Relaxed structures from a DFT study of these cases:
- a Ge dangling bond (backed by three O) with added H near the interface of nitrided GeO2 on Ge(001)
- a Ge dangling bond (backed by three O) near the interface of nitrided GeO2 on Ge(001)

They can include metastable forms and reference structures, such as a clean host or a free molecule. Learned potentials proposed many of the starting structures, and made any amorphous part.

A periodic cell (Ge125H5N8O56, net moment 1 μB), relaxed in r2SCAN:
194
Lattice="11.3532 0 0 0 11.3532 0 0.4159 -0.037 28.0251" pbc="T T T"
O 3.313 3.778 0.024
O 5.52 0.006 0.141
O 5.693 5.51 0.248
Ge 4.494 10.025 0.745
Ge 6.981 6.611 0.836
Ge 1.214 0.929 0.943
Ge 1.514 7.068 0.883
Ge 9.588 3.577 1.022
Ge 10.671 10.571 0.991
Ge 4.542 4.455 1.122
Ge 7.756 1.917 1.195
Ge 5.885 8.484 2.088
Ge 0.177 2.749 2.233
Ge 8.664 5.534 2.24
Ge 0.219 8.656 2.229
Ge 8.826 0.07 2.347
Ge 2.982 11.248 2.283
Ge 5.873 2.846 2.398
Ge 2.941 5.732 2.386
Ge 10.109 7.096 3.546
Ge 7.325 9.891 3.566
Ge 4.413 1.36 3.669
Ge 1.56 4.198 3.675
Ge 4.44 7.184 3.679
Ge 10.169 1.445 3.837
Ge 7.267 4.272 3.825
Ge 1.64 9.881 3.797
Ge 0.148 5.667 5.04
Ge 8.702 8.482 5.038
Ge 5.885 11.294 5.037
Ge 2.996 2.792 5.096
Ge 5.832 5.734 5.131
Ge 8.707 2.849 5.198
Ge 3.059 8.505 5.19
Ge 0.218 11.336 5.177
Ge 7.271 1.37 6.511
Ge 4.413 4.248 6.499
Ge 1.598 7.035 6.507
Ge 7.278 7.129 6.529
Ge 10.113 9.897 6.513
Ge 1.609 1.408 6.579
Ge 10.12 4.293 6.555
Ge 4.481 9.941 6.55
Ge 5.842 2.814 7.898
Ge 8.692 5.706 7.94
Ge 0.188 8.474 7.912
Ge 8.697 11.325 7.938
Ge 3.043 -0.011 7.956
Ge 0.177 2.848 7.965
Ge 3.006 5.639 7.956
Ge 5.868 8.517 7.978
Ge 7.254 4.263 9.303
Ge 1.62 9.882 9.339
Ge 4.439 1.413 9.353
Ge 10.097 1.417 9.378
Ge 1.598 4.235 9.395
Ge 4.428 7.076 9.384
Ge 10.123 7.1 9.36
Ge 7.292 9.931 9.38
Ge 0.193 11.297 10.736
Ge 5.855 0.002 10.757
Ge 3.022 2.8 10.784
Ge 8.646 2.887 10.755
Ge 5.86 5.64 10.778
Ge 0.184 5.688 10.773
Ge 3.014 8.492 10.828
Ge 8.705 8.503 10.777
Ge 1.619 1.329 12.165
Ge 7.198 1.48 12.159
Ge 4.439 4.211 12.198
Ge 10.067 4.327 12.17
Ge 7.294 7.076 12.187
Ge 4.486 9.931 12.211
Ge 10.135 9.898 12.185
Ge 1.582 7.056 12.255
Ge 8.674 0.062 13.438
Ge 11.472 2.789 13.418
Ge 3.039 5.595 13.619
Ge 5.905 8.485 13.618
Ge 5.774 2.801 13.708
Ge 8.697 5.754 13.696
Ge 11.479 8.452 13.684
Ge 3.081 11.33 13.654
Ge 10.04 1.464 14.864
Ge 1.505 4.104 14.864
Ge 7.341 10.04 14.905
Ge 7.28 4.235 15.008
Ge 4.473 7.048 15.014
Ge 1.638 9.88 14.992
Ge 4.372 1.381 15.258
Ge 9.989 7.213 15.297
Ge 11.553 0.087 16.139
Ge 0.326 5.697 16.256
Ge 2.755 8.127 16.348
Ge 8.714 2.853 16.363
Ge 6.022 5.773 16.424
Ge 2.506 2.565 16.518
O 1.718 6.724 16.548
Ge 9.035 9.272 16.498
Ge 5.956 11.271 16.501
O 7.265 6.972 16.926
N 1.216 1.325 17.18
H 9.644 3.691 17.234
N 10.43 10.333 17.169
O 4.929 10.147 17.434
Ge 7.22 1.577 17.796
O 11.519 4.778 17.797
N 2.931 3.616 18.039
O 5.382 5.23 17.988
O 5.685 2.449 18.097
O 3.16 8.205 18.061
N 8.061 9.382 18.102
Ge 7.327 7.763 18.509
Ge 4.672 3.765 18.626
Ge 4.54 9.004 18.709
Ge 11.089 9.608 18.747
O 1.376 10.221 18.747
Ge 1.561 0.614 18.808
O 11.172 7.858 18.76
Ge 1.528 4.471 18.881
O 5.725 7.818 19.154
O 3.213 0.929 19.264
N 8.184 1.12 19.344
O 8.362 6.862 19.547
Ge 8.424 10.605 19.488
O 1.858 6.008 19.641
O 8.576 4.029 19.87
O 10.032 10.165 20.043
O 0.433 0.907 20.107
Ge 0.46 6.948 20.136
O 0.905 3.592 20.256
O 4.156 9.689 20.255
O 4.768 3.771 20.38
Ge 3.915 -0.003 20.575
Ge 8.873 5.606 20.613
O 7.194 10.055 20.586
Ge 8.44 2.438 20.658
O 5.399 0.858 20.847
O 10.579 5.912 20.858
Ge 11.609 2.271 21.151
O 1.04 8.134 21.264
Ge 5.376 2.511 21.442
O 9.923 2.322 21.615
O 7.085 2.693 21.787
O 2.874 0.048 21.966
O 8.011 5.701 22.142
Ge 7.247 9.993 22.33
O 1.246 2.236 22.633
O 8.188 8.527 22.607
O 4.202 2.516 22.769
O 8.25 -0.014 22.898
H 1.611 3.996 22.876
O 5.668 7.338 22.885
H 5.86 10.033 22.917
Ge 2.801 1.456 22.989
Ge 1.296 7.88 23.011
O 1.899 4.896 23.105
Ge 7.389 7.052 23.067
O 3.041 8.146 23.293
O 0.405 9.315 23.624
Ge 4.397 7.391 24.088
Ge 8.492 0.175 24.624
O 2.931 0.853 24.602
O 4.186 5.721 24.596
Ge 2.591 5.026 24.695
O 7.604 6.875 24.773
O 9.254 1.722 24.945
Ge 11.037 9.688 25.155
O 9.334 10.088 25.177
O 6.867 0.067 25.329
O 1.652 6.328 25.411
O 2.664 3.476 25.481
O 4.845 8.312 25.527
H 6.988 4.144 25.554
O 10.242 5.896 25.601
O 11.689 11.253 25.644
N 7.967 4.26 25.781
Ge 2.038 0.111 25.907
Ge 8.517 5.959 25.922
O 2.552 9.817 26.146
O 5.1 2.031 26.264
Ge 8.864 2.79 26.305
O 11.291 8.416 26.338
Ge 11.589 6.688 26.357
Ge 6.375 0.93 26.775
Ge 3.507 2.6 26.757
Ge 3.852 8.873 26.866
O 10.237 3.385 27.25
N 2.388 1.242 27.279
N 7.848 1.751 27.405
O 8.312 6.917 27.385
O 3.07 7.487 27.631
H 10.481 10.174 27.677
O 0.588 6.209 28.013

A periodic cell (Ge125H5N8O56, net moment 1 μB), relaxed in r2SCAN:
194
Lattice="11.3532 0 0 0 11.3532 0 0.4159 -0.037 28.0251" pbc="T T T"
O 3.379 3.647 0.005
O 0.129 6.27 0.065
O 6.146 10.739 0.15
O 5.705 5.452 0.256
Ge 4.659 9.916 0.734
Ge 1.207 0.9 0.922
Ge 6.995 6.541 0.854
Ge 1.502 7.07 0.946
Ge 10.663 10.577 1.018
Ge 9.624 3.573 1.068
Ge 4.548 4.395 1.116
Ge 7.806 1.916 1.26
Ge 5.878 8.358 2.153
Ge 3.089 11.263 2.175
Ge 0.202 2.698 2.263
Ge 8.694 5.515 2.271
Ge 0.218 8.665 2.259
Ge 8.828 0.045 2.395
Ge 5.899 2.843 2.429
Ge 2.939 5.676 2.38
Ge 10.118 7.097 3.574
Ge 7.314 9.846 3.573
Ge 4.432 1.349 3.672
Ge 1.562 4.169 3.691
Ge 4.433 7.098 3.719
Ge 1.714 9.91 3.741
Ge 10.183 1.419 3.871
Ge 7.292 4.262 3.855
Ge 5.89 11.27 5.04
Ge 3.009 2.775 5.106
Ge 0.159 5.656 5.051
Ge 8.706 8.473 5.06
Ge 8.726 2.832 5.221
Ge 5.845 5.697 5.171
Ge 3.065 8.493 5.174
Ge 0.27 11.321 5.169
Ge 7.277 1.353 6.516
Ge 4.422 4.221 6.522
Ge 1.605 7.034 6.508
Ge 7.285 7.121 6.548
Ge 4.484 9.925 6.55
Ge 10.143 9.889 6.505
Ge 1.625 1.4 6.593
Ge 10.131 4.287 6.569
Ge 5.851 2.793 7.912
Ge 0.196 8.467 7.918
Ge 8.718 11.318 7.932
Ge 0.19 2.843 7.972
Ge 3.016 5.637 7.956
Ge 8.701 5.7 7.951
Ge 5.873 8.514 7.985
Ge 3.054 11.33 7.962
Ge 7.258 4.258 9.306
Ge 1.623 9.879 9.343
Ge 4.445 1.403 9.363
Ge 10.103 1.418 9.379
Ge 1.607 4.238 9.397
Ge 4.432 7.076 9.388
Ge 10.129 7.099 9.365
Ge 7.303 9.932 9.375
Ge 0.196 11.298 10.737
Ge 5.867 0.001 10.76
Ge 3.029 2.802 10.784
Ge 8.652 2.889 10.755
Ge 5.865 5.642 10.778
Ge 0.192 5.692 10.773
Ge 3.018 8.494 10.829
Ge 8.708 8.506 10.776
Ge 1.621 1.336 12.162
Ge 7.201 1.49 12.158
Ge 4.441 4.221 12.197
Ge 10.071 4.337 12.166
Ge 7.296 7.082 12.185
Ge 4.489 9.937 12.209
Ge 10.131 9.906 12.184
Ge 1.583 7.065 12.255
Ge 8.671 0.072 13.439
Ge 11.472 2.799 13.409
Ge 3.084 -0.013 13.65
Ge 3.039 5.606 13.617
Ge 5.904 8.49 13.615
Ge 5.779 2.819 13.702
Ge 8.707 5.77 13.693
Ge 11.475 8.463 13.679
Ge 10.036 1.484 14.855
Ge 1.5 4.117 14.855
Ge 7.33 10.052 14.902
Ge 7.284 4.258 15.001
Ge 4.467 7.063 15.013
Ge 1.628 9.896 14.981
Ge 4.374 1.405 15.243
Ge 9.988 7.234 15.303
Ge 11.551 0.115 16.128
Ge 0.322 5.706 16.254
Ge 2.736 8.143 16.334
Ge 8.718 2.879 16.357
Ge 6.029 5.802 16.414
Ge 2.511 2.589 16.502
O 1.725 6.722 16.547
Ge 9.027 9.305 16.497
Ge 5.952 11.303 16.491
O 7.262 7.01 16.924
N 1.222 1.35 17.163
H 9.651 3.714 17.227
N 10.415 10.38 17.166
O 4.887 10.247 17.462
Ge 7.219 1.606 17.783
O 11.521 4.788 17.804
N 2.942 3.657 18.01
O 5.406 5.257 17.984
O 3.113 8.275 18.049
O 5.674 2.462 18.092
N 8.034 9.435 18.093
Ge 7.287 7.821 18.496
Ge 4.679 3.795 18.605
O 11.134 7.901 18.693
Ge 4.494 9.07 18.699
Ge 11.067 9.654 18.741
Ge 1.516 0.675 18.814
O 1.347 10.28 18.787
Ge 1.548 4.504 18.871
O 5.675 7.874 19.117
O 3.146 1.009 19.332
N 8.16 1.155 19.348
Ge 8.402 10.641 19.491
O 1.848 6.067 19.599
O 8.297 6.95 19.583
O 8.488 4.08 19.83
O 0.32 1.018 20.041
O 10.007 10.185 20.045
Ge 0.417 6.971 20.053
O 1.031 3.635 20.298
O 4.102 9.731 20.257
O 4.771 3.818 20.358
Ge 3.869 0.037 20.601
Ge 8.407 2.493 20.64
Ge 8.823 5.647 20.578
O 7.179 10.075 20.593
O 10.546 5.913 20.748
O 5.364 0.887 20.854
Ge 11.588 2.355 21.138
O 0.976 8.215 21.149
Ge 5.349 2.55 21.422
O 9.899 2.465 21.592
O 7.058 2.723 21.787
O 2.857 0.084 22.016
O 8.002 5.733 22.132
Ge 7.242 10.031 22.336
O 1.157 2.197 22.646
O 4.16 2.59 22.735
O 8.153 8.555 22.654
Ge 1.378 7.876 22.809
O 8.286 0.011 22.873
O 1.269 6.111 22.911
O 5.635 7.357 22.867
H 5.86 10.105 22.935
Ge 2.768 1.531 22.993
Ge 7.359 7.068 23.07
O 3.003 8.353 23.269
O 11.476 8.726 23.672
Ge 4.306 7.41 24.002
H 1.119 3.395 24.068
O 3.824 5.725 24.196
Ge 2.099 5.45 24.311
Ge 8.556 0.171 24.598
O 2.943 0.995 24.635
O 1.746 3.798 24.695
O 7.548 6.78 24.762
O 9.336 1.693 24.984
H 7.251 4.08 25.072
Ge 11.015 9.564 25.121
O 9.338 10.051 25.141
O 0.42 11.139 25.247
O 6.935 0.103 25.306
O 4.765 8.165 25.518
O 10.256 5.976 25.602
O 1.657 6.571 25.57
N 7.998 4.204 25.742
Ge 2.013 0.115 25.858
Ge 8.523 5.915 25.909
O 2.592 9.847 26.143
Ge 8.878 2.751 26.335
Ge 11.534 6.781 26.464
O 11.224 8.509 26.503
Ge 3.644 2.373 26.769
Ge 6.58 0.609 26.949
Ge 3.866 8.867 26.871
O 4.927 1.146 27.05
N 2.134 1.319 27.205
O 10.195 3.449 27.286
O 8.316 6.837 27.389
N 7.907 1.701 27.465
O 3.071 7.558 27.746
H 10.485 10.304 27.669

A periodic cell (Ge125H5N8O56, charge -1), relaxed in r2SCAN:
194
Lattice="11.3532 0 0 0 11.3532 0 0.4159 -0.037 28.0251" pbc="T T T"
O 0.163 6.217 0.06
O 5.779 5.31 0.236
O 5.727 11.191 0.25
O 3.712 3.002 0.402
Ge 4.514 9.969 0.727
Ge 6.986 6.506 0.815
Ge 1.18 0.82 0.939
Ge 1.461 7.131 0.905
Ge 9.582 3.535 1.039
Ge 10.641 10.489 1.02
Ge 7.724 1.917 1.225
Ge 4.607 4.327 1.177
Ge 5.86 8.386 2.064
Ge 0.179 2.684 2.213
Ge 8.796 0.042 2.33
Ge 8.684 5.502 2.257
Ge 2.958 5.711 2.255
Ge 0.179 8.618 2.327
Ge 3 11.218 2.265
Ge 5.934 2.857 2.553
Ge 7.294 9.849 3.533
Ge 1.564 4.194 3.6
Ge 10.079 7.07 3.598
Ge 4.41 1.331 3.679
Ge 4.436 7.104 3.658
Ge 10.166 1.401 3.826
Ge 1.666 9.862 3.807
Ge 7.345 4.269 3.908
Ge 0.16 5.637 5.026
Ge 8.668 8.474 5.047
Ge 5.873 11.257 5.03
Ge 2.986 2.794 5.064
Ge 5.842 5.711 5.148
Ge 8.758 2.814 5.235
Ge 3.073 8.457 5.175
Ge 0.231 11.317 5.173
Ge 7.267 1.347 6.499
Ge 4.404 4.231 6.49
Ge 1.596 7.016 6.497
Ge 7.259 7.131 6.546
Ge 4.478 9.912 6.545
Ge 10.106 9.889 6.5
Ge 1.603 1.418 6.565
Ge 10.153 4.278 6.571
Ge 5.838 2.801 7.882
Ge 3.006 5.632 7.95
Ge 8.696 5.702 7.926
Ge 0.183 8.466 7.894
Ge 3.038 11.34 7.93
Ge 8.695 11.32 7.932
Ge 0.193 2.845 7.983
Ge 5.859 8.518 7.995
Ge 4.432 1.412 9.338
Ge 7.246 4.265 9.281
Ge 10.118 7.104 9.348
Ge 1.608 9.89 9.316
Ge 10.088 1.424 9.371
Ge 1.604 4.243 9.402
Ge 4.415 7.079 9.382
Ge 7.287 9.942 9.38
Ge 8.635 2.901 10.74
Ge 0.184 11.306 10.719
Ge 5.849 0.019 10.751
Ge 3.029 2.809 10.778
Ge 5.859 5.65 10.761
Ge 0.181 5.705 10.764
Ge 3 8.508 10.812
Ge 8.702 8.514 10.765
Ge 1.609 1.345 12.143
Ge 7.184 1.509 12.152
Ge 4.438 4.235 12.186
Ge 10.052 4.35 12.15
Ge 1.566 7.087 12.245
Ge 7.284 7.095 12.171
Ge 10.12 9.922 12.171
Ge 4.47 9.951 12.195
Ge 8.657 0.087 13.426
Ge 11.458 2.811 13.385
Ge 3.069 0.005 13.636
Ge 3.032 5.628 13.595
Ge 5.894 8.51 13.598
Ge 5.769 2.843 13.704
Ge 8.694 5.79 13.681
Ge 11.464 8.494 13.672
Ge 10.025 1.499 14.839
Ge 1.49 4.135 14.819
Ge 7.311 10.075 14.894
Ge 7.275 4.287 15.003
Ge 4.454 7.09 14.996
Ge 1.614 9.931 14.981
Ge 4.352 1.422 15.23
Ge 9.967 7.272 15.283
Ge 11.534 0.144 16.137
Ge 0.315 5.75 16.19
Ge 8.71 2.893 16.341
Ge 2.733 8.184 16.324
Ge 6.016 5.843 16.406
Ge 2.487 2.607 16.482
O 1.724 6.756 16.493
Ge 9.002 9.338 16.502
Ge 5.927 11.326 16.483
O 7.219 7.078 16.912
N 1.18 1.399 17.169
H 9.654 3.716 17.21
N 10.395 10.405 17.162
O 4.857 10.26 17.432
O 11.507 4.829 17.722
Ge 7.198 1.634 17.763
N 2.941 3.713 17.941
O 5.661 2.524 18.007
O 5.391 5.312 17.975
O 3.087 8.312 18.042
N 8.001 9.479 18.089
Ge 7.248 7.868 18.5
Ge 4.664 3.837 18.573
O 11.15 7.942 18.7
Ge 4.451 9.127 18.712
Ge 11.053 9.689 18.747
Ge 1.465 0.741 18.838
Ge 1.532 4.547 18.792
O 1.321 10.341 18.766
O 5.641 7.937 19.132
O 3.109 1.069 19.313
N 8.139 1.194 19.324
O 1.856 6.084 19.546
Ge 8.373 10.682 19.493
O 8.264 6.983 19.564
O 8.451 4.118 19.765
O 9.977 10.212 20.039
O 11.645 1.024 20.097
O 0.976 3.596 20.123
Ge 0.447 6.999 20.055
O 4.754 3.856 20.319
O 4.047 9.811 20.251
Ge 8.829 5.67 20.532
Ge 3.822 0.119 20.612
Ge 8.374 2.549 20.608
O 10.555 5.9 20.631
O 7.139 10.147 20.59
O 5.333 0.954 20.818
Ge 11.553 2.429 21.126
O 1.06 8.194 21.156
Ge 5.322 2.607 21.417
O 9.858 2.534 21.557
O 7.035 2.774 21.756
O 2.82 0.205 22.025
O 8.062 5.721 22.107
Ge 7.212 10.007 22.334
O 8.157 8.538 22.539
O 1.136 2.394 22.601
O 4.15 2.663 22.727
Ge 1.437 7.822 22.836
O 8.218 -0.017 22.937
O 5.689 7.291 22.893
H 5.821 10.027 22.917
Ge 2.697 1.686 22.971
O 0.947 6.161 22.959
Ge 7.413 7.05 23.051
O 3.107 8.123 23.246
O 0.399 9.02 23.595
H 1.249 5.805 23.822
Ge 4.387 7.247 24.079
O 4.135 5.613 24.549
O 2.687 1.195 24.614
Ge 8.551 0.051 24.661
O 7.719 6.886 24.742
O 9.288 1.596 25.041
Ge 11.081 9.506 25.107
O 9.388 9.922 25.071
H 7.047 4.113 25.374
O 1.71 6.093 25.48
O 6.995 11.196 25.463
O 10.298 5.824 25.642
O 4.812 8.101 25.594
O 11.698 11.083 25.577
N 8.015 4.213 25.652
O 2.884 9.972 25.691
Ge 2.015 0.119 25.801
O 2.975 3.597 25.836
Ge 8.576 5.905 25.884
O 5.005 1.55 26.192
Ge 3.329 5.367 26.203
Ge 8.834 2.749 26.309
Ge 11.678 6.588 26.377
O 11.332 8.32 26.355
Ge 6.421 0.768 26.835
Ge 3.843 8.974 26.765
Ge 3.585 2.37 26.864
N 2.319 1.098 27.288
O 10.19 3.361 27.269
N 7.754 1.814 27.443
O 8.308 6.822 27.37
O 2.605 8.054 27.642
H 10.499 10.031 27.701

A periodic cell (Ge125H5N8O56, charge +1), relaxed in r2SCAN:
194
Lattice="11.3532 0 0 0 11.3532 0 0.4159 -0.037 28.0251" pbc="T T T"
O 5.419 0.089 0.095
O 5.695 5.524 0.21
Ge 1.544 7.026 0.717
Ge 6.975 6.623 0.821
Ge 4.478 10.086 0.783
Ge 1.196 0.977 0.938
Ge 9.559 3.597 1.01
Ge 10.666 10.607 0.969
Ge 4.549 4.463 1.091
Ge 7.737 1.925 1.176
Ge 5.894 8.514 2.07
Ge 0.204 8.613 2.103
Ge 0.153 2.781 2.224
Ge 8.637 5.542 2.242
Ge 8.82 0.085 2.335
Ge 2.948 5.755 2.33
Ge 2.953 11.288 2.29
Ge 5.861 2.848 2.382
Ge 10.105 7.103 3.513
Ge 1.557 4.23 3.641
Ge 4.432 7.209 3.648
Ge 7.326 9.909 3.562
Ge 4.402 1.379 3.671
Ge 1.603 9.852 3.729
Ge 10.155 1.463 3.827
Ge 7.243 4.273 3.819
Ge 0.144 5.682 5.02
Ge 8.705 8.491 5.02
Ge 5.876 11.305 5.03
Ge 2.984 2.817 5.079
Ge 5.813 5.745 5.112
Ge 0.202 11.322 5.137
Ge 8.693 2.858 5.193
Ge 3.039 8.517 5.157
Ge 1.601 1.402 6.544
Ge 7.265 1.374 6.508
Ge 4.405 4.258 6.492
Ge 10.118 4.3 6.538
Ge 1.592 7.044 6.492
Ge 7.276 7.131 6.508
Ge 4.468 9.944 6.53
Ge 10.109 9.899 6.504
Ge 3.036 -0.008 7.939
Ge 0.172 2.839 7.941
Ge 5.835 2.818 7.892
Ge 2.998 5.645 7.946
Ge 8.688 5.707 7.927
Ge 0.184 8.476 7.906
Ge 8.693 11.325 7.931
Ge 5.862 8.518 7.958
Ge 4.436 1.409 9.345
Ge 7.257 4.258 9.296
Ge 1.62 9.882 9.333
Ge 10.098 1.413 9.37
Ge 1.595 4.227 9.378
Ge 4.428 7.073 9.373
Ge 10.12 7.095 9.354
Ge 7.288 9.926 9.368
Ge 0.192 11.293 10.734
Ge 5.857 -0.004 10.751
Ge 3.018 2.794 10.774
Ge 8.648 2.877 10.751
Ge 5.862 5.636 10.767
Ge 0.18 5.673 10.764
Ge 3.018 8.488 10.821
Ge 8.702 8.499 10.771
Ge 1.621 1.325 12.164
Ge 7.206 1.466 12.161
Ge 4.446 4.199 12.185
Ge 10.073 4.308 12.174
Ge 1.582 7.045 12.244
Ge 7.293 7.068 12.181
Ge 4.493 9.921 12.21
Ge 10.135 9.891 12.185
Ge 11.474 2.769 13.438
Ge 8.677 0.048 13.455
Ge 3.044 5.578 13.603
Ge 5.91 8.47 13.626
Ge 3.087 11.321 13.646
Ge 5.78 2.791 13.702
Ge 8.699 5.742 13.685
Ge 11.484 8.441 13.681
Ge 10.055 1.429 14.897
Ge 1.533 4.078 14.868
Ge 7.369 10.002 14.93
Ge 7.292 4.221 15.002
Ge 4.474 7.017 15.011
Ge 1.656 9.863 14.986
Ge 4.394 1.354 15.251
Ge 10.002 7.18 15.29
Ge 11.578 0.042 16.176
Ge 0.349 5.676 16.247
Ge 2.767 8.11 16.348
Ge 8.733 2.854 16.366
Ge 6.035 5.756 16.422
Ge 2.535 2.529 16.522
Ge 9.076 9.23 16.529
Ge 5.984 11.255 16.509
O 1.659 6.778 16.627
O 7.252 6.979 16.931
N 1.249 1.286 17.204
H 9.658 3.703 17.23
N 10.497 10.25 17.224
O 4.958 10.224 17.544
Ge 7.241 1.572 17.786
O 11.542 4.761 17.795
N 2.966 3.613 18.023
O 5.427 5.211 18.001
O 5.69 2.408 18.116
O 3.201 8.209 18.053
N 8.089 9.354 18.126
Ge 7.33 7.745 18.522
Ge 4.703 3.747 18.625
Ge 4.557 9.011 18.741
Ge 11.119 9.585 18.845
Ge 1.565 0.61 18.851
Ge 1.564 4.464 18.856
O 1.402 10.211 18.864
O 11.225 7.853 19.054
O 5.743 7.828 19.202
N 8.188 1.094 19.343
O 3.196 0.961 19.355
O 8.384 6.836 19.545
Ge 8.43 10.588 19.5
O 1.875 5.977 19.683
O 8.49 3.99 19.839
O 0.407 0.919 20.126
O 10.029 10.178 20.099
O 0.959 3.585 20.243
Ge 0.459 6.787 20.316
O 4.116 9.664 20.294
O 4.8 3.757 20.381
Ge 3.903 -0.025 20.622
Ge 8.818 5.545 20.598
O 7.198 10.05 20.608
Ge 8.432 2.406 20.652
O 5.394 0.821 20.904
O 10.53 5.741 20.905
Ge 11.604 2.302 21.144
Ge 5.391 2.493 21.442
O 9.921 2.372 21.611
O 1.046 7.638 21.717
O 7.098 2.645 21.811
O 2.875 0.04 22.036
O 7.942 5.665 22.124
Ge 7.275 9.983 22.344
O 1.269 2.321 22.613
H 1.866 4.155 22.621
O 8.196 8.498 22.613
O 4.215 2.544 22.771
O 2.292 4.989 22.89
O 5.639 7.33 22.893
O 8.305 11.301 22.927
Ge 2.799 1.505 22.973
Ge 7.374 7.033 23.043
H 5.9 10.03 22.961
Ge 1.429 7.792 23.373
O 3.097 8.198 23.493
O 11.577 8.947 23.829
Ge 4.53 7.482 24.221
O 2.893 1.028 24.632
Ge 2.667 5.087 24.578
Ge 8.469 0.188 24.652
O 1.382 6.499 24.827
O 7.49 6.856 24.765
O 4.179 5.869 24.85
O 9.278 1.706 24.97
O 6.822 0.137 25.303
Ge 10.97 9.684 25.294
O 9.281 10.092 25.272
H 6.992 4.135 25.428
O 2.522 3.653 25.517
O 10.177 6.005 25.466
O 11.705 11.253 25.517
O 4.981 8.471 25.589
N 7.966 4.258 25.678
Ge 2.032 0.17 25.883
Ge 8.461 5.961 25.888
O 2.605 9.89 26.068
O 5.04 2.12 26.205
Ge 11.532 6.741 26.235
Ge 8.841 2.808 26.288
O 11.302 8.45 26.512
Ge 6.309 1.01 26.741
Ge 3.443 2.674 26.719
Ge 3.871 8.96 26.885
O 10.189 3.458 27.227
N 2.324 1.316 27.251
N 7.791 1.806 27.386
O 8.341 6.89 27.37
O 3.002 7.508 27.392
H 10.44 10.368 27.633
O 0.787 6.037 27.703
O 3.706 3.795 28.016
